Relaxed point defects in K2Mg2PAs (Pmna)

Each is one defect in a periodic cell, named by the atoms that it adds and removes. Nearby atoms may have rearranged, and its site needn't be the most stable one. Unless it was free, the lattice is the bulk crystal's, which may come from another functional.

One Mg vacancy (As16K32Mg31P16, charge -2), relaxed in r2SCAN:
95
Lattice="0 7.6693 -12.7149 0 7.6693 12.7149 12.7196 7.6693 0" pbc="T T T"
As 9.542 13.848 -11.148
K 3.025 10.231 -10.963
Mg 11.276 15.341 -9.55
K 0.156 10.23 -8.11
K 6.365 10.38 -7.974
K 9.536 12.564 -7.924
As 6.364 13.868 -7.922
P 3.314 9.151 -7.832
As 12.631 13.787 -7.842
Mg 1.638 7.675 -6.506
Mg 11.104 15.299 -6.363
Mg 7.993 15.36 -6.357
Mg 4.754 7.716 -6.342
P 3.187 6.299 -4.755
As 0.002 9.162 -4.792
K 3.187 10.45 -4.796
K 9.547 10.467 -4.804
K 9.562 18.128 -4.824
K 0.007 4.968 -4.731
As 6.398 9.154 -4.746
K 6.361 12.631 -4.732
P 3.186 13.986 -4.747
P 9.511 13.984 -4.722
Mg 1.592 7.682 -3.22
Mg 4.773 7.66 -3.182
Mg 7.95 7.668 -3.178
Mg 4.769 15.37 -3.167
Mg 7.95 15.364 -3.178
Mg 11.131 15.372 -3.189
K 3.163 4.936 -1.603
P 6.355 6.274 -1.601
As 3.186 9.143 -1.573
As 9.502 9.154 -1.611
K 12.713 10.449 -1.563
K 6.353 10.467 -1.553
K 3.172 12.635 -1.624
K 9.538 12.631 -1.624
P 6.39 13.983 -1.635
P 12.713 13.986 -1.609
As 9.543 16.851 -1.569
P 12.711 21.638 -1.601
K 0.013 10.484 -1.534
K 6.337 18.128 -1.534
Mg 1.559 7.668 -0.007
Mg 4.804 7.655 -0.002
Mg 7.923 7.65 -0.003
Mg 11.146 7.716 -0.014
Mg 4.796 15.298 0.007
Mg 7.907 15.36 0.001
Mg 11.157 15.353 -0.004
Mg 1.542 15.343 0.15
P 12.586 9.151 1.475
K 12.698 12.55 1.545
As 3.27 13.786 1.485
K 6.336 4.852 1.576
As 3.176 6.175 1.576
P 0.003 9.037 1.608
P 6.36 9.024 1.599
K 3.193 10.387 1.607
K 9.535 10.379 1.616
K 6.364 12.564 1.57
As 9.535 13.868 1.566
P 6.353 16.71 1.607
K 9.557 18.07 1.632
K 0.108 12.688 1.687
Mg 1.59 7.657 3.179
Mg 4.777 7.658 3.179
Mg 7.99 7.661 3.177
Mg 4.625 15.341 3.193
Mg 7.909 15.33 3.182
Mg 11.123 15.328 3.179
K 6.342 10.401 4.725
K 3.071 12.689 4.672
K 3.202 4.88 4.816
As 0.004 6.175 4.783
P 3.178 9.037 4.75
P 9.546 9.041 4.752
K 9.563 12.522 4.785
As 6.357 13.849 4.792
P 9.54 16.694 4.758
K 12.708 18.056 4.751
Mg 1.622 7.668 6.365
Mg 4.742 7.683 6.363
Mg 7.978 15.32 6.361
Mg 11.096 15.325 6.361
As 6.357 9.181 7.927
K 3.168 10.484 7.891
As 12.714 16.813 7.931
K 0.016 4.938 7.962
K 6.341 12.622 7.967
P 9.545 13.944 7.959
Mg 11.127 15.33 9.54
Mg 1.588 7.682 9.579
K 9.557 12.621 11.108
As 3.179 9.161 11.15
